Relaxed crystal structures

KSrGdWO6 (F-43m), relaxed in r2SCAN:
{"group": "F-43m", "cell": {"a": 8.343}, "sites": [["K", "4a", 0, 0, 0], ["Sr", "4b", 0.5, 0.5, 0.5], ["Gd", "4c", 0.25, 0.25, 0.25], ["W", "4d", 0.75, 0.75, 0.75], ["O", "24g", 0.5201, 0.25, 0.25]]}

KCaLaWO6 (F-43m), relaxed in r2SCAN:
{"group": "F-43m", "cell": {"a": 8.239}, "sites": [["K", "4a", 0, 0, 0], ["La", "4b", 0.5, 0.5, 0.5], ["Ca", "4c", 0.25, 0.25, 0.25], ["W", "4d", 0.75, 0.75, 0.75], ["O", "24g", 0.5185, 0.25, 0.25]]}

KBaYWO6 (F-43m), relaxed in r2SCAN:
{"group": "F-43m", "cell": {"a": 8.338}, "sites": [["K", "4a", 0, 0, 0], ["Ba", "4b", 0.5, 0.5, 0.5], ["Y", "4c", 0.25, 0.25, 0.25], ["W", "4d", 0.75, 0.75, 0.75], ["O", "24g", 0.5191, 0.25, 0.25]]}

CsBaLaWO6 (F-43m), relaxed in r2SCAN:
{"group": "F-43m", "cell": {"a": 8.679}, "sites": [["Cs", "4a", 0, 0, 0], ["Ba", "4b", 0.5, 0.5, 0.5], ["La", "4c", 0.25, 0.25, 0.25], ["W", "4d", 0.75, 0.75, 0.75], ["O", "24g", 0.5273, 0.25, 0.25]]}

RbBaLaWO6 (F-43m), relaxed in r2SCAN:
{"group": "F-43m", "cell": {"a": 8.621}, "sites": [["Rb", "4a", 0, 0, 0], ["Ba", "4b", 0.5, 0.5, 0.5], ["La", "4c", 0.25, 0.25, 0.25], ["W", "4d", 0.75, 0.75, 0.75], ["O", "24g", 0.5265, 0.25, 0.25]]}

CsBaLaWO6 (R3), relaxed in r2SCAN:
{"group": "R3", "cell": {"a": 6.141, "c": 14.974}, "sites": [["Cs", "3a", 0, 0, 0], ["Ba", "3a", 0, 0, 0.5014], ["La", "3a", 0, 0, 0.2497], ["W", "3a", 0, 0, 0.7497], ["O", "9b", 0.7049, 0.8207, 0.8239], ["O", "9b", 0.2956, 0.1579, 0.6745]]}

RbBaLaWO6 (R3), relaxed in r2SCAN:
{"group": "R3", "cell": {"a": 6.098, "c": 14.847}, "sites": [["Rb", "3a", 0, 0, 0], ["Ba", "3a", 0, 0, 0.5012], ["La", "3a", 0, 0, 0.2497], ["W", "3a", 0, 0, 0.7502], ["O", "9b", 0.7046, 0.8115, 0.825], ["O", "9b", 0.2966, 0.1691, 0.6749]]}
